Relaxed structures from a DFT study of a regular In-O bond near the interface of amorphous Al2O3 on amorphous In3GaZn2O8

They can include metastable forms and reference structures, such as a clean host or a free molecule. Learned potentials proposed many of the starting structures, and made any amorphous part.

A reaction's end (Al52Ga10H2In30O159Zn20), relaxed in r2SCAN:
273
Lattice="11 0 0 0 11 0 0 0 26.1985" pbc="T T T"
O 7.603 9.522 0.193
O 0.321 10.03 0.21
In 8.228 3.496 0.326
O 5.585 7.193 0.619
In 2.558 3.721 0.67
Zn 3.568 0.292 0.751
Ga 5.715 5.191 1.026
Zn 7.516 0.373 1.116
O 5.935 3.123 1.121
O 9.256 5.059 1.084
In 3.474 7.454 1.135
In 9.39 8.978 1.09
O 1.328 7.707 1.171
O 3.847 5.235 1.419
In 0.104 5.981 1.439
Zn 10.964 2.354 1.628
O 9.051 2.098 1.663
O 3.265 9.673 1.792
O 3.279 1.998 1.9
H 6.324 7.665 1.899
Zn 1.312 9.711 1.963
O 0.998 3.89 2.276
O 9.548 7.363 2.39
H 6.644 9.105 2.414
O 8.848 10.476 2.529
O 6.022 10.998 2.455
O 0.844 0.764 2.599
O 6.87 8.171 2.575
O 6.469 5.541 2.738
Zn 8.405 5.684 2.727
In 5.331 2.006 2.767
O 4.032 7.29 3.201
Zn 4.264 5.159 3.436
Ga 10.287 0.058 3.536
Ga 2.329 1.564 3.477
Zn 8.851 2.735 3.496
O 0.625 6.483 3.647
O 0.201 9.408 3.633
In 4.217 9.484 3.663
O 7.156 1.964 3.935
O 9.435 4.49 4.026
O 4.734 3.443 4.147
Ga 10.217 7.685 4.124
O 3.635 0.466 4.267
In 0.658 4.413 4.319
Zn 2.377 7.077 4.322
In 7.206 10.748 4.327
O 9.998 1.506 4.58
In 6.386 7.069 4.58
O 2.715 5.238 4.773
O 5.887 9.172 4.825
O 1.755 2.57 4.907
O 8.52 7.193 4.994
O 2.872 8.726 5.225
Zn 1.116 9.488 5.394
In 6.311 2.968 5.592
O 8.866 10.198 5.576
O 6.847 5.077 5.651
O 10.827 8.084 5.91
Zn 4.379 0.587 6.064
O 6.444 0.684 6.118
In 8.956 5.017 6.064
O 5.047 6.871 6.231
In 3.097 3.937 6.255
O 0.136 4.869 6.306
In 9.127 1.111 6.479
Zn 1.177 1.587 6.539
O 4.519 2.461 6.628
O 8.129 3.035 6.753
In 8.886 8.428 6.857
O 1.161 10.666 6.87
Zn 0.404 6.582 7.087
In 3.935 8.328 7.09
Zn 5.84 5.489 7.3
O 10.606 2.04 7.496
O 4.315 10.361 7.604
O 9.362 6.437 7.653
O 2.115 2.832 7.762
O 1.797 7.784 7.868
O 7.16 8.754 7.981
O 4.145 4.745 8.103
In 6.446 10.788 8.053
Ga 0.937 9.481 8.23
O 8.379 0.585 8.403
In 4.002 2.565 8.718
O 10.176 9.161 8.79
In 7.771 2.8 8.853
O 6.812 4.854 8.907
O 5.949 1.739 8.956
In 0.369 3.043 9.105
Zn 8.629 5.614 9.25
O 4.38 8.068 9.22
O 9.432 3.869 9.714
Zn 2.3 7.511 9.796
O 1.817 9.673 9.849
In 6.564 8.171 9.912
In 3.954 10.13 9.876
O 3.26 1.096 10.01
In 4.822 5.225 10.057
In 9.268 0.092 10.196
O 6.083 10.213 10.204
Ga 10.162 8.062 10.339
O 10.856 1.364 10.38
O 1.826 3.766 10.395
O 8.506 7.212 10.411
O 0.538 6.919 10.61
Zn 1.497 0.458 10.666
O 4.624 3.276 10.739
O 7.954 1.682 10.894
Zn 5.958 1.684 10.952
O 3.208 6.335 11.057
O 6.019 6.51 11.159
O 9.858 9.524 11.521
Ga 2.986 2.779 11.572
In 1.425 5.337 11.849
In 9.236 2.964 11.86
O 3.736 9.546 12.008
Zn 7.876 6.393 12.145
O 2.098 1.315 12.323
In 4.492 7.491 12.304
O 10.843 4.02 12.43
O 7.947 4.537 12.599
O 5.302 1.241 12.697
O 6.252 8.583 12.679
Zn 5.527 10.359 12.783
O 2.89 4.109 12.852
O 10.008 1.398 13.293
Ga 9.918 8.969 13.3
O 8.702 7.568 13.498
Ga 0.826 1.446 13.602
In 2.456 9.475 13.64
O 0.621 8.387 13.731
O 0.904 5.675 14.026
O 3.395 7.535 14.005
Ga 5.884 2.057 14.211
O 5.672 3.903 14.246
Al 10.955 4.232 14.158
Al 7.519 4.219 14.282
Zn 3.84 4.5 14.369
O 7.695 2.418 14.467
In 7.131 8.518 14.581
O 1.311 10.956 14.572
O 0.923 2.885 14.737
O 6.344 10.466 14.671
O 9.397 9.923 14.822
O 9.438 4.497 15.034
Al 0.744 7.102 14.952
In 9.135 1.078 15.209
O 7.271 5.708 15.352
O 3.06 9.395 15.717
O 5.235 1.577 15.932
O 4.037 5.776 15.902
O 10.2 7.26 15.862
Al 3.632 7.644 15.851
O 5.61 7.689 15.937
Al 8.962 5.975 15.953
O 1.913 6.9 16.227
Al 6.134 0.068 16.29
O 2.994 3.534 16.283
Al 9.755 8.964 16.314
Al 1.814 10.531 16.265
Al 5.758 5.86 16.387
Al 1.217 2.649 16.497
O 8.068 8.467 16.625
O 10.379 2.064 16.689
Al 2.36 5.202 16.691
O 7.819 0.397 16.791
O 2.048 1.149 16.878
O 0.278 9.729 16.933
Al 4.525 2.878 16.953
O 0.631 4.325 17.033
O 5.721 4.189 17.219
Al 9.765 3.589 17.384
O 5.484 9.854 17.395
O 8.874 5.172 17.533
Al 6.522 8.282 17.488
O 8.024 2.894 17.821
O 3.845 7.76 17.866
O 6.602 6.419 17.964
Al 7.249 4.466 18.112
O 2.578 10.267 18.216
Al 7.901 1.238 18.34
Al 4.073 9.414 18.345
O 2.531 5.311 18.447
O 4.188 2.045 18.451
Al 2.525 1.145 18.709
Al 0.82 9.631 18.67
O 1.415 2.588 18.807
Al 2.691 6.973 18.945
Al 1.087 4.385 19.082
O 6.451 0.627 19.165
O 10.18 3.505 19.179
O 1.309 8.012 19.158
O 6.803 8.566 19.245
O 10.13 9.105 19.263
O 9.31 0.899 19.363
O 0.017 5.767 19.448
Al 10.868 1.867 19.536
O 0.771 0.221 19.553
Al 7.189 6.833 19.691
O 7.474 4.765 19.869
Al 10.643 7.453 19.908
Al 5.052 1.575 19.959
Al 9.41 5.052 19.957
O 8.9 6.828 20.044
O 4.507 9.39 20.141
Al 6.355 10.023 20.285
Al 9.456 10.367 20.255
O 3.327 0.911 20.401
O 3.401 6.8 20.549
O 1.809 4.326 20.907
O 5.904 6.423 20.872
O 5.88 2.874 20.954
O 7.948 10.233 21.066
O 0.418 1.913 21.275
Al 6.107 4.671 21.321
Al 4.793 7.796 21.293
O 5.546 0.402 21.387
Al 0.934 0.199 21.457
O 2.061 9.832 21.543
Al 3.769 10.517 21.48
O 9.81 4.627 21.632
Al 2.916 5.512 21.646
O 0.134 7.438 21.62
O 10.394 10.406 21.725
O 6.136 8.813 21.964
Al 1.351 3.101 22.096
O 4.335 4.593 22.216
Al 6.46 1.727 22.281
Al 1.68 8.156 22.39
Al 0.087 5.752 22.522
O 3.595 8.257 22.595
Al 7.536 9.571 22.646
O 8.129 2.273 22.694
O 7.152 4.854 22.833
O 1.859 6.304 22.814
O 2.74 2.412 23.015
Al 8.787 4.071 22.976
O 0.616 4.042 23.346
O 3.952 10.909 23.29
O 0.984 0.411 23.425
O 8.963 8.894 23.448
Al 10.439 9.99 23.419
Al 4.112 3.416 23.53
O 7.02 0.071 23.581
O 5.556 2.39 23.689
O 9.793 5.893 23.752
Al 2.62 0.851 23.89
O 0.725 8.796 23.866
O 4.964 6.411 24.126
Al 8.418 1.364 24.226
Al 6.527 5.765 24.243
Al 4.105 7.884 24.222
Al 9.228 7.38 24.396
Al 5.381 10.79 24.362
O 9.791 0.289 24.557
O 9.305 3.388 24.601
O 7.528 7.133 24.819
O 5.353 9.082 24.79
Al 0.034 3.827 24.975
O 3.978 3.389 25.31
Al 0.474 0.581 25.363
O 2.796 8.044 25.374
O 2.281 0.605 25.561
Al 5.609 2.469 25.61
O 6.597 4.644 25.606
Al 0.994 8.385 25.633
O 7.417 1.73 25.655
O 5.059 0.747 25.793
O 10.25 7.711 25.791
Al 6.552 8.264 25.784
O 0.369 2.297 25.881
O 1.001 4.917 25.984

A reaction's end (Al52Ga10H2In30O159Zn20), relaxed in r2SCAN:
273
Lattice="11 0 0 0 11 0 0 0 26.1985" pbc="T T T"
O 7.545 9.46 0.164
O 0.325 10.047 0.216
In 8.238 3.475 0.396
O 5.571 7.155 0.613
In 2.551 3.739 0.655
Zn 6.982 0.227 0.802
Zn 3.565 0.311 0.76
O 9.2 5.14 1.021
Ga 5.711 5.167 1.028
O 5.938 3.105 1.136
In 3.459 7.447 1.131
In 9.348 9.032 1.114
O 1.318 7.709 1.166
O 3.847 5.227 1.417
In 0.081 5.996 1.437
Zn 0.04 2.39 1.632
O 9.169 2.19 1.714
O 3.261 9.673 1.777
O 3.276 2.012 1.897
H 6.317 7.632 1.882
Zn 1.312 9.701 1.968
O 1.024 3.956 2.272
O 9.555 7.393 2.394
H 6.665 9.052 2.442
O 5.92 10.985 2.444
O 0.859 0.777 2.595
O 6.884 8.113 2.561
O 8.819 10.46 2.596
O 6.47 5.511 2.731
Zn 8.406 5.711 2.721
In 5.313 2.025 2.798
O 4.033 7.3 3.189
Zn 4.272 5.184 3.442
Ga 10.29 0.081 3.514
Ga 2.334 1.568 3.482
Zn 8.864 2.747 3.526
O 0.22 9.431 3.639
In 4.237 9.506 3.641
O 0.632 6.511 3.652
O 7.152 1.963 3.918
O 9.443 4.521 4.019
Ga 10.226 7.713 4.128
O 4.728 3.466 4.176
O 3.647 0.484 4.266
In 0.669 4.446 4.322
Zn 2.383 7.103 4.321
In 7.255 10.757 4.283
O 10.007 1.504 4.597
In 6.406 7.08 4.592
O 2.723 5.266 4.785
O 5.926 9.186 4.777
O 1.759 2.589 4.899
O 8.533 7.202 5.003
O 2.897 8.748 5.221
Zn 1.133 9.505 5.394
In 6.331 2.961 5.6
O 6.855 5.079 5.65
O 8.868 10.195 5.613
O 10.843 8.1 5.916
Zn 4.402 0.58 6.06
O 6.464 0.68 6.101
In 8.964 5.034 6.061
In 3.128 3.929 6.23
O 5.075 6.897 6.24
O 0.136 4.877 6.309
In 9.138 1.104 6.49
Zn 1.184 1.601 6.535
O 4.537 2.452 6.631
O 8.146 3.039 6.752
In 8.897 8.439 6.871
O 1.188 10.677 6.874
Zn 0.414 6.591 7.084
In 3.934 8.332 7.098
Zn 5.852 5.495 7.3
O 10.618 2.031 7.508
O 4.331 10.364 7.606
O 2.127 2.849 7.75
O 9.372 6.448 7.658
O 1.808 7.792 7.87
O 7.17 8.761 8.001
In 6.458 10.792 8.047
O 4.161 4.75 8.096
Ga 0.946 9.49 8.229
O 8.384 0.594 8.415
In 4.007 2.572 8.714
O 10.188 9.17 8.795
In 7.779 2.806 8.854
O 6.824 4.858 8.907
O 5.956 1.744 8.951
In 0.38 3.05 9.102
O 4.382 8.077 9.229
Zn 8.638 5.622 9.251
O 9.442 3.876 9.715
Zn 2.309 7.518 9.801
In 6.57 8.185 9.931
O 1.823 9.681 9.85
In 3.96 10.141 9.877
O 3.26 1.107 10.01
In 4.832 5.228 10.053
In 9.275 0.1 10.206
O 6.084 10.229 10.213
Ga 10.171 8.067 10.342
O 10.858 1.377 10.392
O 1.833 3.768 10.395
O 8.516 7.217 10.417
O 0.549 6.926 10.615
Zn 1.497 0.463 10.667
O 4.632 3.28 10.737
Zn 5.964 1.683 10.948
O 7.958 1.689 10.898
O 3.216 6.333 11.057
O 6.026 6.51 11.161
O 9.865 9.528 11.526
Ga 2.994 2.775 11.567
In 9.247 2.967 11.855
In 1.433 5.337 11.85
O 3.738 9.548 12.009
Zn 7.884 6.39 12.144
O 2.103 1.313 12.325
In 4.496 7.493 12.302
O 10.848 4.028 12.433
O 7.958 4.537 12.606
O 5.302 1.245 12.694
O 6.258 8.588 12.669
Zn 5.529 10.363 12.774
O 2.893 4.103 12.851
O 10.011 1.401 13.294
Ga 9.921 8.968 13.302
O 8.704 7.567 13.5
Ga 0.83 1.445 13.601
In 2.458 9.476 13.64
O 0.623 8.386 13.734
O 0.912 5.673 14.034
O 3.399 7.537 14.004
Ga 5.884 2.056 14.21
O 5.675 3.903 14.246
Al 10.959 4.232 14.162
Al 7.521 4.215 14.284
Zn 3.842 4.498 14.365
O 7.695 2.416 14.472
In 7.131 8.518 14.577
O 1.309 10.954 14.573
O 0.926 2.883 14.738
O 6.341 10.463 14.667
O 9.397 9.922 14.823
Al 0.745 7.102 14.956
O 9.446 4.491 15.051
In 9.137 1.076 15.208
O 7.275 5.703 15.355
O 3.059 9.393 15.719
Al 3.632 7.643 15.849
O 5.234 1.575 15.93
O 4.036 5.773 15.898
O 10.201 7.259 15.866
O 5.61 7.685 15.932
Al 8.963 5.976 15.959
O 1.914 6.901 16.23
Al 6.133 0.065 16.287
O 2.995 3.531 16.283
Al 9.752 8.963 16.314
Al 1.811 10.529 16.265
Al 5.757 5.856 16.384
Al 1.219 2.646 16.497
O 8.067 8.462 16.623
O 10.382 2.059 16.69
Al 2.362 5.2 16.687
O 7.819 0.393 16.788
O 2.051 1.147 16.877
O 0.275 9.727 16.934
Al 4.525 2.874 16.951
O 0.633 4.322 17.034
O 5.719 4.186 17.217
Al 9.764 3.588 17.374
O 5.482 9.851 17.391
O 8.875 5.173 17.541
Al 6.519 8.279 17.484
O 8.024 2.891 17.811
O 3.844 7.756 17.862
O 6.599 6.415 17.962
Al 7.247 4.462 18.107
O 2.573 10.265 18.219
Al 7.898 1.236 18.335
Al 4.069 9.412 18.339
O 2.531 5.309 18.443
O 4.189 2.045 18.452
Al 2.527 1.145 18.707
Al 0.816 9.629 18.671
O 1.412 2.583 18.806
Al 2.688 6.97 18.941
Al 1.084 4.382 19.072
O 6.448 0.625 19.16
O 10.178 3.503 19.173
O 1.308 8.011 19.163
O 6.797 8.561 19.242
O 10.126 9.102 19.265
O 9.304 0.897 19.361
O 0.017 5.767 19.443
Al 10.863 1.863 19.529
O 0.759 0.214 19.559
Al 7.184 6.83 19.688
O 7.47 4.755 19.865
Al 9.408 5.05 19.943
Al 10.637 7.451 19.907
Al 5.052 1.571 19.961
O 8.895 6.823 20.036
O 4.5 9.383 20.135
Al 6.349 10.019 20.278
Al 9.452 10.366 20.255
O 3.322 0.909 20.398
O 3.401 6.794 20.543
O 1.806 4.325 20.899
O 5.902 6.414 20.87
O 5.881 2.857 20.965
O 7.941 10.23 21.061
O 0.403 1.911 21.273
Al 6.109 4.657 21.308
Al 4.791 7.79 21.286
O 5.536 0.389 21.379
Al 0.918 0.196 21.46
O 2.051 9.833 21.546
Al 3.761 10.512 21.47
O 9.808 4.638 21.624
Al 2.913 5.509 21.64
O 0.121 7.436 21.623
O 10.379 10.402 21.735
O 6.131 8.807 21.962
Al 1.34 3.102 22.083
O 4.332 4.592 22.216
Al 6.472 1.694 22.292
Al 1.666 8.158 22.389
Al 0.082 5.753 22.52
O 3.586 8.254 22.585
Al 7.527 9.578 22.643
O 8.137 2.28 22.678
O 7.149 4.841 22.822
O 1.854 6.304 22.808
O 2.73 2.409 22.996
Al 8.79 4.077 22.965
O 0.608 4.04 23.336
O 3.943 10.913 23.285
O 0.976 0.413 23.427
Al 10.416 9.988 23.431
Al 4.104 3.399 23.512
O 8.941 8.887 23.462
O 6.998 0.079 23.561
O 5.545 2.373 23.685
O 9.795 5.874 23.769
Al 2.609 0.854 23.872
O 0.709 8.797 23.868
O 4.96 6.413 24.138
Al 8.501 1.471 24.244
Al 6.506 5.721 24.233
Al 4.079 7.876 24.213
Al 5.374 10.783 24.334
Al 9.216 7.367 24.409
O 9.796 0.302 24.566
O 9.304 3.339 24.593
O 7.518 7.075 24.81
O 5.329 9.076 24.781
Al 0.034 3.832 24.968
O 3.966 3.368 25.297
Al 0.489 0.584 25.368
O 2.777 8.037 25.369
O 2.31 0.6 25.548
O 7.428 1.748 25.646
Al 5.636 2.533 25.587
O 6.55 4.559 25.572
Al 0.973 8.395 25.64
Al 6.513 8.194 25.741
O 5.15 0.72 25.83
O 10.216 7.753 25.803
O 0.413 2.309 25.865
O 0.982 4.934 25.974

A reaction's end (Al52Ga10H2In30O159Zn20), relaxed in r2SCAN:
273
Lattice="11 0 0 0 11 0 0 0 26.1985" pbc="T T T"
O 0.308 10.071 0.191
In 8.177 3.551 0.287
O 7.555 9.515 0.334
In 2.518 3.734 0.629
Zn 3.462 0.341 0.722
O 5.56 7.24 0.68
O 9.339 5.037 1.01
Ga 5.695 5.288 1.021
Zn 7.742 0.527 1.14
O 5.888 3.161 1.115
In 3.46 7.487 1.111
In 9.424 9.024 1.081
O 1.303 7.759 1.16
O 3.82 5.242 1.4
In 0.132 6.006 1.42
O 8.964 2.129 1.647
Zn 10.899 2.346 1.641
H 5.609 10.582 1.602
O 3.306 9.693 1.776
O 3.21 2.034 1.863
Zn 1.312 9.746 1.967
O 6.04 0.186 2.22
O 0.975 3.864 2.263
O 9.415 7.408 2.399
H 6.721 8.431 2.452
O 0.743 0.731 2.603
O 8.844 10.488 2.553
O 6.577 5.545 2.675
Zn 8.51 5.591 2.671
In 5.2 2.134 2.787
O 3.855 7.239 3.194
Ga 2.235 1.518 3.423
Zn 4.029 5.174 3.403
O 6.442 8.625 3.359
Zn 8.742 2.624 3.537
O 0.537 6.424 3.591
O 0.227 9.354 3.632
In 4.177 9.343 3.7
Ga 10.226 10.952 3.693
O 7.003 1.818 3.898
O 9.388 4.383 4.007
O 3.598 0.47 4.105
Ga 10.169 7.651 4.119
O 4.691 3.56 4.229
In 0.599 4.346 4.322
Zn 2.242 7.043 4.396
In 7.164 10.56 4.385
In 6.479 6.745 4.471
O 9.935 1.484 4.622
O 2.598 5.207 4.812
O 1.73 2.521 4.881
O 8.531 7.075 5.027
O 2.86 8.64 5.295
O 5.381 9.817 5.314
Zn 1.108 9.413 5.426
O 8.981 10.071 5.443
O 6.862 4.919 5.615
In 6.402 2.827 5.67
O 10.839 7.989 5.883
Zn 4.358 0.404 5.954
In 3.218 3.772 6.108
In 8.97 4.974 6.087
O 5.245 6.911 6.131
O 6.949 0.735 6.256
O 0.093 4.822 6.3
In 9.1 1.035 6.543
Zn 1.192 1.534 6.539
O 4.587 2.224 6.562
O 8.208 3.073 6.841
In 8.927 8.374 6.884
O 1.178 10.615 6.87
In 4.267 8.476 6.975
Zn 0.419 6.509 7.118
Zn 5.892 5.46 7.248
O 10.631 1.969 7.505
O 2.169 2.794 7.702
O 9.363 6.405 7.678
O 4.356 10.463 7.743
O 1.724 7.717 7.904
O 7.153 8.779 7.919
O 4.235 4.633 7.969
In 6.498 10.838 8.138
Ga 0.948 9.422 8.236
O 8.45 0.571 8.547
In 4.03 2.487 8.665
O 10.182 9.104 8.774
In 7.826 2.813 8.907
O 6.831 4.887 8.902
O 5.998 1.773 8.994
In 0.387 3.015 9.081
O 4.449 8.013 9.1
Zn 8.651 5.617 9.288
Zn 2.286 7.45 9.745
O 9.47 3.884 9.765
In 6.57 8.131 9.848
O 1.831 9.665 9.849
In 3.957 10.097 9.883
O 3.284 1.104 10.046
In 4.813 5.241 9.958
Ga 10.167 8.064 10.348
O 6.096 10.156 10.255
In 9.265 0.145 10.368
O 10.883 1.386 10.425
O 1.79 3.784 10.384
O 8.501 7.226 10.428
Zn 1.511 0.443 10.669
O 4.602 3.313 10.692
O 0.532 6.925 10.68
Zn 5.942 1.802 10.992
O 7.941 1.754 10.981
O 3.214 6.327 11.007
O 6.007 6.497 11.131
Ga 2.97 2.781 11.525
O 9.878 9.516 11.558
In 9.248 3.029 11.917
In 1.419 5.342 11.874
O 3.755 9.507 11.991
Zn 7.836 6.442 12.171
O 2.103 1.324 12.324
In 4.497 7.448 12.302
O 10.83 4.084 12.529
O 5.308 1.213 12.689
O 7.957 4.59 12.678
O 6.254 8.53 12.722
Zn 5.574 10.329 12.696
O 2.89 4.107 12.822
O 10.015 1.404 13.301
Ga 9.938 8.948 13.334
O 8.711 7.563 13.54
Ga 0.84 1.443 13.607
In 2.472 9.46 13.626
O 0.635 8.364 13.757
O 3.396 7.527 14
O 0.979 5.652 14.13
Ga 5.888 1.992 14.221
O 5.624 3.848 14.25
Al 7.419 4.203 14.302
Al 10.994 4.235 14.261
Zn 3.79 4.447 14.386
O 7.693 2.423 14.48
In 7.142 8.551 14.601
O 1.317 10.934 14.552
O 6.361 10.503 14.657
O 0.947 2.855 14.771
O 9.398 9.923 14.839
Al 0.759 7.106 15.003
In 9.152 1.087 15.222
O 9.522 4.448 15.248
O 7.274 5.663 15.393
O 3.087 9.401 15.706
Al 3.644 7.651 15.847
O 4.033 5.779 15.89
O 10.206 7.263 15.896
O 5.618 7.688 15.936
O 5.241 1.57 15.951
Al 8.953 5.994 16.012
Al 1.828 10.527 16.245
Al 6.146 0.067 16.294
O 3.007 3.541 16.281
O 1.932 6.94 16.276
Al 9.757 8.97 16.335
Al 5.742 5.864 16.406
Al 1.236 2.643 16.543
O 8.07 8.452 16.638
O 10.395 2.056 16.721
Al 2.368 5.217 16.687
O 7.83 0.396 16.795
O 2.078 1.137 16.861
O 0.291 9.733 16.92
Al 4.528 2.878 16.956
O 0.657 4.349 17.02
O 5.705 4.198 17.238
Al 9.762 3.644 17.282
O 5.492 9.857 17.394
Al 6.515 8.281 17.496
O 8.867 5.225 17.615
O 8.02 2.92 17.773
O 3.867 7.764 17.873
O 6.58 6.431 17.977
Al 7.238 4.475 18.123
O 2.584 10.264 18.215
Al 7.896 1.271 18.326
Al 4.079 9.42 18.342
O 2.539 5.319 18.446
O 4.178 2.05 18.45
Al 2.522 1.141 18.697
O 1.417 2.599 18.747
Al 0.822 9.643 18.655
Al 2.684 6.986 18.931
O 10.185 3.532 19.124
Al 1.073 4.402 19.052
O 6.446 0.656 19.16
O 1.305 8.03 19.159
O 10.12 9.126 19.238
O 6.796 8.581 19.251
O 9.296 0.919 19.353
O 0.021 5.795 19.436
O 0.769 0.243 19.515
Al 10.853 1.89 19.474
Al 7.178 6.847 19.698
O 7.449 4.771 19.879
Al 9.405 5.071 19.897
Al 10.631 7.474 19.896
Al 5.036 1.59 19.956
O 8.89 6.846 20.031
O 4.501 9.406 20.14
Al 9.432 10.382 20.234
Al 6.344 10.044 20.279
O 3.307 0.923 20.399
O 3.385 6.822 20.545
O 1.793 4.337 20.887
O 5.89 6.444 20.877
O 5.846 2.891 20.957
O 7.933 10.249 21.065
O 0.405 1.937 21.226
Al 6.085 4.691 21.316
Al 4.778 7.814 21.29
Al 0.919 0.225 21.411
O 5.527 0.415 21.38
O 2.041 9.854 21.532
Al 3.752 10.527 21.473
O 9.786 4.659 21.598
Al 2.893 5.527 21.628
O 0.108 7.469 21.612
O 10.382 10.428 21.696
O 6.117 8.831 21.977
Al 1.317 3.122 22.075
O 4.314 4.62 22.213
Al 6.43 1.743 22.274
Al 1.661 8.175 22.375
Al 0.056 5.778 22.497
O 3.578 8.281 22.591
Al 7.517 9.595 22.647
O 8.101 2.296 22.66
O 7.127 4.88 22.834
O 1.831 6.32 22.794
Al 8.761 4.093 22.935
O 2.713 2.436 22.992
O 0.574 4.053 23.331
O 3.925 10.922 23.287
O 0.943 0.444 23.403
O 8.951 8.928 23.447
Al 10.427 10.027 23.392
Al 4.091 3.432 23.514
O 6.995 0.096 23.579
O 5.528 2.398 23.687
O 9.774 5.92 23.744
O 0.71 8.83 23.85
Al 2.586 0.875 23.855
O 4.944 6.439 24.138
Al 8.394 1.416 24.203
Al 6.515 5.811 24.238
Al 4.099 7.92 24.219
Al 9.21 7.411 24.391
Al 5.357 10.807 24.359
O 9.754 0.321 24.543
O 9.262 3.408 24.569
O 7.51 7.18 24.832
O 5.348 9.106 24.817
Al 10.986 3.871 24.965
Al 0.426 0.631 25.337
O 3.952 3.404 25.293
O 2.777 8.082 25.359
O 2.227 0.674 25.529
O 7.383 1.771 25.629
Al 5.561 2.465 25.619
O 6.59 4.721 25.624
Al 0.979 8.424 25.611
O 5.001 0.752 25.791
O 10.241 7.741 25.782
Al 6.53 8.278 25.847
O 0.296 2.334 25.886
O 1.001 4.95 25.953
